Relaxed structures from a DFT study of MoCp adsorbed on Si-terminated tetragonal MoSi2(112)

They can include metastable forms and reference structures, such as a clean host or a free molecule. Learned potentials proposed many of the starting structures, and made any amorphous part.

A slab (C5H5Mo25Si60), relaxed in rev-vdW-DF2 with the first 48 atoms held:
95
Lattice="12.8556 0 0 -3.222 9.6417 0 0 0 25" pbc="T T F"
Si 3.178 3.18 6
Si 9.606 3.18 6
Si -0.039 6.394 6
Si 6.389 6.394 6
Si 3.172 9.608 6
Si 9.6 9.608 6
Si 5.609 2.397 6.673
Si 12.036 2.397 6.673
Si 2.392 5.611 6.673
Si 8.82 5.611 6.673
Si -0.825 8.825 6.673
Si 5.603 8.825 6.673
Mo 1.581 1.583 7.321
Mo 8.009 1.583 7.321
Mo 4.793 4.797 7.321
Mo 11.22 4.797 7.321
Mo 1.576 8.011 7.321
Mo 8.004 8.011 7.321
Si 3.982 0.769 7.968
Si 10.41 0.769 7.968
Si 0.765 3.983 7.968
Si 7.193 3.983 7.968
Si 3.977 7.197 7.968
Si 10.404 7.197 7.968
Si 3.196 3.199 8.641
Si 9.624 3.199 8.641
Si -0.02 6.413 8.641
Si 6.407 6.413 8.641
Si 3.191 9.627 8.641
Si 9.619 9.627 8.641
Mo 5.597 2.385 9.289
Mo 12.024 2.385 9.289
Mo 2.38 5.599 9.289
Mo 8.808 5.599 9.289
Mo -0.836 8.813 9.289
Mo 5.591 8.813 9.289
Si 1.57 1.571 9.937
Si 7.997 1.571 9.937
Si 4.781 4.785 9.937
Si 11.209 4.785 9.937
Si 1.564 7.999 9.937
Si 7.992 7.999 9.937
Si 4 0.787 10.609
Si 10.428 0.787 10.609
Si 0.784 4.001 10.609
Si 7.212 4.001 10.609
Si 3.995 7.215 10.609
Si 10.423 7.215 10.609
Mo 6.395 6.4 11.243
Mo 3.184 3.186 11.257
Mo 9.614 3.209 11.275
Mo -0.019 6.4 11.258
Mo 3.19 9.623 11.28
Mo 9.608 9.617 11.301
Si 5.617 2.393 11.848
Si 2.395 5.609 11.848
Si 8.819 5.613 11.843
Si -0.816 8.805 11.849
Si 5.599 8.826 11.842
Si 12.021 2.401 11.851
Si 7.989 8.002 12.588
Si 1.585 1.594 12.686
Si 4.771 4.787 12.71
Si 11.223 4.809 12.742
Si 8.017 1.586 12.764
Si 1.565 8.013 12.768
Mo 4.015 0.814 13.173
Mo 10.444 0.804 13.168
Mo 0.807 4.019 13.172
Mo 7.223 4.021 13.167
Mo -2.415 7.234 13.173
Mo 4.016 7.216 13.163
Si 3.163 3.204 13.856
Si 9.638 3.203 13.871
Si -0.049 6.433 13.864
Si 6.355 6.361 13.869
Si 3.188 9.634 13.873
Si 9.534 9.572 14.036
Si -0.717 2.411 14.314
Si 5.566 2.57 14.327
Si 2.396 5.723 14.335
Si 8.803 5.71 14.31
Si 5.692 8.809 14.307
Si -0.891 9.021 14.306
Mo 7.945 7.96 15.168
H 11.644 0.602 17.121
C 9.186 8.132 17.121
H -2.591 8.265 17.107
C 8.213 9.176 17.128
H 8.952 5.898 17.241
H 6.294 6.412 17.217
C 8.492 6.88 17.16
C 7.089 7.153 17.177
C 6.916 8.572 17.169
H 5.97 9.1 17.252

A slab (C5H5Mo25Si60), relaxed in rev-vdW-DF2 with the first 48 atoms held:
95
Lattice="12.8556 0 0 -3.222 9.6417 0 0 0 25" pbc="T T F"
Si 3.178 3.18 6
Si 9.606 3.18 6
Si -0.039 6.394 6
Si 6.389 6.394 6
Si 3.172 9.608 6
Si 9.6 9.608 6
Si 5.609 2.397 6.673
Si 12.036 2.397 6.673
Si 2.392 5.611 6.673
Si 8.82 5.611 6.673
Si -0.825 8.825 6.673
Si 5.603 8.825 6.673
Mo 1.581 1.583 7.321
Mo 8.009 1.583 7.321
Mo 4.793 4.797 7.321
Mo 11.22 4.797 7.321
Mo 1.576 8.011 7.321
Mo 8.004 8.011 7.321
Si 3.982 0.769 7.968
Si 10.41 0.769 7.968
Si 0.765 3.983 7.968
Si 7.193 3.983 7.968
Si 3.977 7.197 7.968
Si 10.404 7.197 7.968
Si 3.196 3.199 8.641
Si 9.624 3.199 8.641
Si -0.02 6.413 8.641
Si 6.407 6.413 8.641
Si 3.191 9.627 8.641
Si 9.619 9.627 8.641
Mo 5.597 2.385 9.289
Mo 12.024 2.385 9.289
Mo 2.38 5.599 9.289
Mo 8.808 5.599 9.289
Mo -0.836 8.813 9.289
Mo 5.591 8.813 9.289
Si 1.57 1.571 9.937
Si 7.997 1.571 9.937
Si 4.781 4.785 9.937
Si 11.209 4.785 9.937
Si 1.564 7.999 9.937
Si 7.992 7.999 9.937
Si 4 0.787 10.609
Si 10.428 0.787 10.609
Si 0.784 4.001 10.609
Si 7.212 4.001 10.609
Si 3.995 7.215 10.609
Si 10.423 7.215 10.609
Mo 9.607 9.614 11.243
Mo 3.186 3.188 11.299
Mo 9.624 3.195 11.282
Mo -0.029 6.421 11.275
Mo 6.395 6.4 11.258
Mo 3.193 9.611 11.256
Si 12.039 2.395 11.842
Si 2.37 5.624 11.85
Si 8.818 5.611 11.848
Si -0.82 8.822 11.845
Si 5.601 8.83 11.847
Si 5.608 2.383 11.852
Si 1.572 1.57 12.587
Si 4.81 4.791 12.687
Si 11.237 4.795 12.746
Si 7.995 7.99 12.705
Si 8.007 1.573 12.762
Si 1.583 8.015 12.764
Mo 4.024 0.804 13.168
Mo 10.453 0.793 13.17
Mo 0.801 4.015 13.174
Mo 7.223 4.025 13.175
Mo 4.024 7.237 13.172
Mo 10.429 7.23 13.163
Si 9.632 3.187 13.872
Si 0.001 6.4 13.877
Si 6.411 6.379 13.856
Si 3.203 9.615 13.857
Si 9.577 9.564 13.87
Si 3.154 3.099 14.031
Si -0.703 2.365 14.306
Si 5.699 2.411 14.325
Si 2.648 5.497 14.293
Si 8.909 5.644 14.333
Si 5.779 8.775 14.33
Si -0.824 8.899 14.312
Mo 1.536 1.52 15.168
C 2.726 1.874 17.136
C 0.415 2.016 17.148
H 3.779 2.146 17.137
C 1.625 2.783 17.111
H 1.694 3.867 17.083
C 2.199 0.546 17.18
C 0.771 0.633 17.178
H -0.593 2.417 17.223
H -3.142 9.436 17.22
H -0.439 9.274 17.267
